Relaxed structures from a DFT study of Ag substituting for Si at the (011) twin boundary in C54 TiSi2

They can include metastable forms and reference structures, such as a clean host or a free molecule. Learned potentials proposed many of the starting structures, and made any amorphous part.

A slab (1 Ag, 127 Si and 64 Ti atoms), relaxed in r2SCAN with the first 40 atoms held:
192
Lattice="9.5577 5.9227 0 -9.5577 5.9227 0 0 0 36.36" pbc="T T F"
Si 0.636 0.672 14.702
Si -5.349 3.63 14.705
Si -0.57 3.63 14.705
Si 4.209 3.63 14.705
Si -4.143 6.595 14.702
Si 0.636 6.595 14.702
Si 5.415 6.595 14.702
Si -0.57 9.553 14.705
Si -2.964 2.669 15.547
Si 1.815 2.669 15.547
Si -6.527 5.633 15.548
Si -1.748 5.633 15.548
Si 3.031 5.633 15.548
Si 7.81 5.633 15.548
Si -2.964 8.592 15.547
Si 1.815 8.592 15.547
Ti -0.604 1.732 16.701
Ti -4.108 4.691 16.7
Ti 0.671 4.692 16.7
Ti 5.45 4.691 16.7
Ti -5.383 7.656 16.701
Ti -0.604 7.655 16.701
Ti 4.175 7.655 16.701
Ti 0.671 10.614 16.7
Si -2.963 2.673 17.856
Si 1.816 2.673 17.856
Si -6.526 5.635 17.856
Si -1.747 5.635 17.856
Si 3.032 5.635 17.856
Si 7.811 5.635 17.856
Si -2.963 8.596 17.856
Si 1.816 8.596 17.856
Si 0.637 0.671 18.694
Si -5.348 3.632 18.695
Si -0.569 3.632 18.695
Si 4.21 3.632 18.695
Si -4.142 6.594 18.694
Si 0.637 6.594 18.694
Si 5.416 6.594 18.694
Si -0.569 9.555 18.695
Ag 0.246 0.159 6.306
Si 4.624 3.015 6.531
Si -4.988 3.116 6.508
Si -0.646 9.591 6.507
Si 0.21 2.748 6.624
Si 0.666 7.579 6.602
Si -0.476 5.265 6.803
Si 4.197 5.316 6.906
Si -5.522 5.362 6.881
Ti 1.856 4.33 7.74
Ti -6.674 7.367 7.716
Ti 1.831 10.067 7.724
Ti 6.562 4.283 7.786
Ti -2.982 4.355 7.759
Ti 2.994 7.327 7.761
Ti -1.72 7.359 7.757
Ti -1.738 1.407 7.851
Si 5.445 6.347 8.741
Si -4.146 6.378 8.685
Si 0.653 6.365 8.72
Si -5.332 3.379 8.823
Si -0.569 3.404 8.786
Si 4.187 3.384 8.813
Si -8.829 6.325 8.833
Si -0.596 9.362 8.86
Si 1.815 2.441 9.749
Si -2.975 2.453 9.721
Si -6.508 5.36 9.684
Si -1.745 5.39 9.72
Si 3.045 5.37 9.739
Si 7.798 5.377 9.738
Si -2.99 8.353 9.718
Si 1.836 8.327 9.78
Ti -0.578 1.497 10.7
Ti -4.138 4.489 10.707
Ti 0.637 4.458 10.737
Ti 5.411 4.466 10.728
Ti -5.341 7.394 10.708
Ti -0.564 7.421 10.694
Ti 4.216 7.399 10.72
Ti 0.655 10.38 10.736
Si -1.761 3.542 11.678
Si 3.028 3.525 11.688
Si -7.721 6.5 11.665
Si -2.943 6.507 11.673
Si 1.827 6.486 11.689
Si 6.599 6.505 11.676
Si -1.769 9.445 11.682
Si 3.035 9.452 11.69
Si 0.622 2.508 12.723
Si -5.328 5.484 12.723
Si -0.556 5.481 12.724
Si 4.22 5.478 12.729
Si -4.155 8.437 12.721
Si 0.625 8.438 12.717
Si 5.398 8.45 12.722
Si -0.56 11.401 12.72
Ti -1.749 1.592 13.667
Ti 1.811 4.547 13.672
Ti -2.965 4.556 13.675
Ti 6.591 4.554 13.672
Ti -6.524 7.517 13.669
Ti -1.746 7.514 13.673
Ti 3.031 7.517 13.675
Ti 1.813 10.477 13.669
Ti -1.745 1.595 19.728
Ti -2.965 4.558 19.727
Ti 1.813 4.555 19.727
Ti 6.591 4.555 19.727
Ti -6.522 7.518 19.73
Ti -1.745 7.518 19.728
Ti 3.034 7.52 19.731
Ti 1.812 10.479 19.73
Si 0.624 2.528 20.681
Si -5.332 5.488 20.681
Si -0.555 5.491 20.683
Si 4.225 5.488 20.681
Si -4.155 8.447 20.682
Si 0.621 8.45 20.682
Si 5.404 8.454 20.682
Si -0.558 11.411 20.679
Si -1.755 3.544 21.723
Si 3.024 3.538 21.727
Si -7.733 6.496 21.722
Si -2.954 6.501 21.725
Si 1.823 6.506 21.728
Si 6.597 6.496 21.721
Si -1.756 9.46 21.725
Si 3.022 9.469 21.729
Ti -0.565 1.494 22.672
Ti -4.156 4.467 22.687
Ti 0.632 4.466 22.68
Ti 5.408 4.451 22.679
Ti -5.34 7.417 22.684
Ti -0.56 7.418 22.684
Ti 4.213 7.421 22.671
Ti 0.627 10.38 22.671
Si -2.965 2.427 23.628
Si 1.827 2.419 23.639
Si -1.755 5.379 23.638
Si 3.026 5.376 23.634
Si 7.804 5.377 23.634
Si -2.954 8.335 23.638
Si 1.823 8.345 23.637
Si -6.547 5.387 23.651
Si 0.639 0.451 24.651
Si -5.355 3.432 24.664
Si -0.539 3.427 24.671
Si 4.226 3.421 24.686
Si -4.158 6.386 24.695
Si 0.636 6.378 24.677
Si 5.397 6.373 24.658
Si -0.553 9.346 24.677
Ti -1.743 1.415 25.597
Ti 1.837 4.331 25.644
Ti 6.602 4.36 25.647
Ti -6.519 7.313 25.646
Ti -1.74 7.324 25.633
Ti 3.015 7.344 25.643
Ti -2.954 4.356 25.655
Ti 1.837 10.301 25.704
Si 0.655 2.292 26.584
Si -0.557 5.297 26.648
Si 4.177 5.288 26.611
Si -4.119 8.244 26.644
Si 5.381 8.224 26.557
Si -0.569 11.241 26.589
Si 0.646 8.26 26.672
Si -5.347 5.321 26.763
Si -2.93 6.244 27.538
Si 1.779 6.243 27.52
Si 6.583 6.312 27.465
Si -1.654 3.311 27.557
Si 3.053 3.278 27.643
Si -1.724 9.251 27.641
Si -7.737 6.332 27.66
Si 3.071 9.257 27.691
Ti -3.949 4.088 28.529
Ti 0.679 4.153 28.535
Ti 4.115 7.156 28.537
Ti -0.604 1.295 28.572
Ti 5.446 4.342 28.569
Ti -0.586 7.182 28.639
Ti 0.555 10.263 28.592
Ti -5.242 7.227 28.695
Si 1.955 2.04 29.494
Si 1.699 8.254 29.486
Si 7.804 4.906 29.614
Si -2.895 8.335 29.57
Si 6.404 6.792 29.749
Si 2.017 5.997 29.847
Si -2.931 6.051 29.878

A slab (128 Si and 64 Ti atoms), relaxed in r2SCAN with the first 40 atoms held:
192
Lattice="9.5577 5.9227 0 -9.5577 5.9227 0 0 0 36.36" pbc="T T F"
Si 0.636 0.672 14.702
Si -5.349 3.63 14.705
Si -0.57 3.63 14.705
Si 4.209 3.63 14.705
Si -4.143 6.595 14.702
Si 0.636 6.595 14.702
Si 5.415 6.595 14.702
Si -0.57 9.553 14.705
Si -2.964 2.669 15.547
Si 1.815 2.669 15.547
Si -6.527 5.633 15.548
Si -1.748 5.633 15.548
Si 3.031 5.633 15.548
Si 7.81 5.633 15.548
Si -2.964 8.592 15.547
Si 1.815 8.592 15.547
Ti -0.604 1.732 16.701
Ti -4.108 4.691 16.7
Ti 0.671 4.692 16.7
Ti 5.45 4.691 16.7
Ti -5.383 7.656 16.701
Ti -0.604 7.655 16.701
Ti 4.175 7.655 16.701
Ti 0.671 10.614 16.7
Si -2.963 2.673 17.856
Si 1.816 2.673 17.856
Si -6.526 5.635 17.856
Si -1.747 5.635 17.856
Si 3.032 5.635 17.856
Si 7.811 5.635 17.856
Si -2.963 8.596 17.856
Si 1.816 8.596 17.856
Si 0.637 0.671 18.694
Si -5.348 3.632 18.695
Si -0.569 3.632 18.695
Si 4.21 3.632 18.695
Si -4.142 6.594 18.694
Si 0.637 6.594 18.694
Si 5.416 6.594 18.694
Si -0.569 9.555 18.695
Si -4.85 3.033 6.526
Si 4.648 3.022 6.515
Si -0.697 9.302 6.515
Si 0.012 2.907 6.577
Si 0.737 7.428 6.571
Si -0.313 11.61 6.633
Si -0.483 5.304 6.815
Si -5.435 5.309 6.897
Si 4.199 5.298 6.924
Ti 1.847 4.297 7.732
Ti 6.636 4.331 7.732
Ti -6.603 7.337 7.735
Ti 1.76 10.166 7.674
Ti -1.772 1.429 7.8
Ti -2.93 4.353 7.759
Ti -1.712 7.283 7.821
Ti 3.028 7.315 7.767
Si 5.459 6.345 8.745
Si -4.134 6.356 8.707
Si -5.338 3.4 8.803
Si -0.552 3.388 8.828
Si 4.218 3.379 8.806
Si -8.925 6.308 8.758
Si 0.681 6.344 8.752
Si -0.608 9.333 8.873
Si 1.821 2.416 9.728
Si -2.973 2.465 9.729
Si -6.527 5.363 9.667
Si 3.062 5.358 9.727
Si 7.804 5.386 9.737
Si -2.99 8.36 9.714
Si 1.837 8.354 9.745
Si -1.726 5.357 9.758
Ti -0.568 1.489 10.716
Ti 0.655 4.45 10.745
Ti -4.14 4.486 10.719
Ti 5.422 4.467 10.732
Ti -5.345 7.389 10.699
Ti -0.562 7.41 10.706
Ti 4.217 7.405 10.709
Ti 0.65 10.391 10.725
Si -1.759 3.53 11.69
Si 3.03 3.52 11.684
Si -7.726 6.506 11.665
Si -2.949 6.509 11.674
Si 1.835 6.497 11.675
Si 6.605 6.507 11.674
Si -1.764 9.454 11.675
Si 3.029 9.457 11.683
Si 0.625 2.508 12.729
Si -5.333 5.482 12.722
Si -0.556 5.48 12.725
Si 4.221 5.477 12.725
Si -4.16 8.438 12.72
Si 0.626 8.441 12.717
Si 5.4 8.447 12.718
Si -0.556 11.401 12.722
Ti -1.748 1.591 13.671
Ti -2.966 4.554 13.675
Ti 1.814 4.552 13.669
Ti 6.591 4.554 13.672
Ti -6.525 7.516 13.67
Ti -1.747 7.517 13.669
Ti 3.032 7.517 13.672
Ti 1.814 10.475 13.67
Ti -1.745 1.595 19.729
Ti -2.966 4.557 19.727
Ti 1.813 4.555 19.727
Ti 6.591 4.555 19.727
Ti -6.522 7.518 19.729
Ti -1.745 7.518 19.728
Ti 3.034 7.519 19.731
Ti 1.812 10.479 19.73
Si 0.624 2.528 20.681
Si -5.332 5.488 20.681
Si -0.555 5.491 20.683
Si 4.224 5.488 20.681
Si -4.155 8.447 20.682
Si 0.621 8.45 20.681
Si 5.404 8.453 20.683
Si -0.558 11.411 20.679
Si -1.755 3.544 21.723
Si 3.024 3.538 21.727
Si -7.734 6.496 21.721
Si -2.954 6.501 21.725
Si 1.823 6.506 21.728
Si 6.597 6.496 21.721
Si -1.756 9.46 21.725
Si 3.022 9.469 21.729
Ti -0.566 1.494 22.672
Ti -4.156 4.467 22.687
Ti 0.632 4.466 22.68
Ti 5.407 4.451 22.679
Ti -5.341 7.416 22.683
Ti -0.561 7.418 22.684
Ti 4.213 7.421 22.671
Ti 0.627 10.38 22.671
Si -2.966 2.427 23.628
Si 1.827 2.419 23.639
Si -1.756 5.379 23.638
Si 3.026 5.376 23.635
Si 7.803 5.377 23.634
Si -2.954 8.335 23.638
Si 1.822 8.345 23.637
Si -6.548 5.387 23.651
Si 0.638 0.451 24.651
Si -5.356 3.432 24.664
Si -0.539 3.427 24.671
Si 4.226 3.421 24.686
Si -4.158 6.386 24.695
Si 0.636 6.378 24.677
Si 5.397 6.372 24.658
Si -0.553 9.346 24.677
Ti -1.744 1.415 25.597
Ti 1.837 4.331 25.644
Ti 6.602 4.36 25.648
Ti -6.52 7.313 25.646
Ti -1.74 7.324 25.634
Ti 3.015 7.343 25.643
Ti -2.954 4.356 25.655
Ti 1.836 10.3 25.703
Si 0.655 2.293 26.582
Si -0.558 5.297 26.648
Si 4.177 5.288 26.611
Si -4.119 8.245 26.645
Si 5.381 8.223 26.555
Si -0.57 11.242 26.589
Si 0.645 8.26 26.672
Si -5.347 5.319 26.761
Si -2.932 6.243 27.538
Si 1.778 6.243 27.52
Si 6.585 6.312 27.466
Si -1.656 3.312 27.556
Si 3.052 3.278 27.644
Si -1.725 9.251 27.644
Si -7.737 6.333 27.658
Si 3.07 9.259 27.692
Ti -3.951 4.088 28.528
Ti 0.679 4.153 28.535
Ti 4.114 7.156 28.537
Ti -0.602 1.298 28.571
Ti 5.445 4.344 28.572
Ti -0.588 7.18 28.639
Ti 0.554 10.264 28.592
Ti -5.246 7.222 28.693
Si 1.952 2.037 29.493
Si 1.696 8.252 29.486
Si 7.804 4.921 29.608
Si -2.904 8.329 29.565
Si 6.402 6.803 29.748
Si 2.018 5.996 29.847
Si -2.929 6.048 29.878
